Relaxed surfaces of Ga4PdCr6 (P4/mmm)

Miller indices refer to the conventional cell with roughly a = 2.9 Å, c = 31.6 Å. A slab's termination, or an adsorbate's site, needn't be the most stable one. Unless it was free, the lattice is the bulk crystal's, which may come from another functional.

A (001) slab (24 Cr, 16 Ga and 4 Pd atoms, net moment 1 μB), relaxed in PBEsol:
44
Lattice="4.1862 0 0 0 4.1862 0 0 0 45.8144" pbc="T T F"
Ga 0 0 7.453
Pd 2.093 0 8.854
Pd 0 2.093 8.854
Ga 2.093 2.093 10.356
Ga 0 0 10.455
Cr 2.093 0 11.907
Cr 0 2.093 11.907
Cr 0 0 13.076
Cr 2.093 2.093 13.057
Ga 2.093 0 14.562
Ga 0 2.093 14.562
Cr 0 0 16.071
Cr 2.093 2.093 16.071
Cr 2.093 0 17.226
Cr 0 2.093 17.226
Ga 0 0 18.735
Ga 2.093 2.093 18.735
Cr 2.093 0 20.244
Cr 0 2.093 20.244
Cr 0 0 21.399
Cr 2.093 2.093 21.398
Ga 2.093 0 22.907
Ga 0 2.093 22.907
Cr 0 0 24.416
Cr 2.093 2.093 24.416
Cr 2.093 0 25.571
Cr 0 2.093 25.571
Ga 0 0 27.08
Ga 2.093 2.093 27.08
Cr 2.093 0 28.589
Cr 0 2.093 28.589
Cr 0 0 29.744
Cr 2.093 2.093 29.744
Ga 2.093 0 31.252
Ga 0 2.093 31.252
Cr 2.093 2.093 32.738
Cr 0 0 32.757
Cr 2.093 0 33.907
Cr 0 2.093 33.907
Ga 2.093 2.093 35.359
Ga 0 0 35.458
Pd 2.093 0 36.961
Pd 0 2.093 36.961
Ga 2.093 2.093 38.361

A (001) slab (12 Cr, 8 Ga and 2 Pd atoms, net moment 0.6 μB), relaxed in PBEsol with the first 15 atoms held:
22
Lattice="2.9601 0 0 0 2.9601 0 0 0 44.2338" pbc="T T F"
Cr 0 0 12.812
Cr 1.48 1.48 13.973
Ga 0 0 15.478
Cr 1.48 1.48 16.984
Cr 0 0 18.142
Ga 1.48 1.48 19.648
Cr 0 0 21.153
Cr 1.48 1.48 22.311
Ga 0 0 23.817
Cr 1.48 1.48 25.322
Cr 0 0 26.483
Ga 1.48 1.48 27.987
Cr 0 0 29.482
Cr 1.48 1.48 30.635
Ga 0 0 32.155
Ga 0 0 7.198
Cr 1.48 1.48 8.601
Cr 0 0 9.837
Ga 1.48 1.48 11.301
Pd 1.48 1.48 33.71
Ga 0 0 35.455
Pd 1.48 1.48 36.842
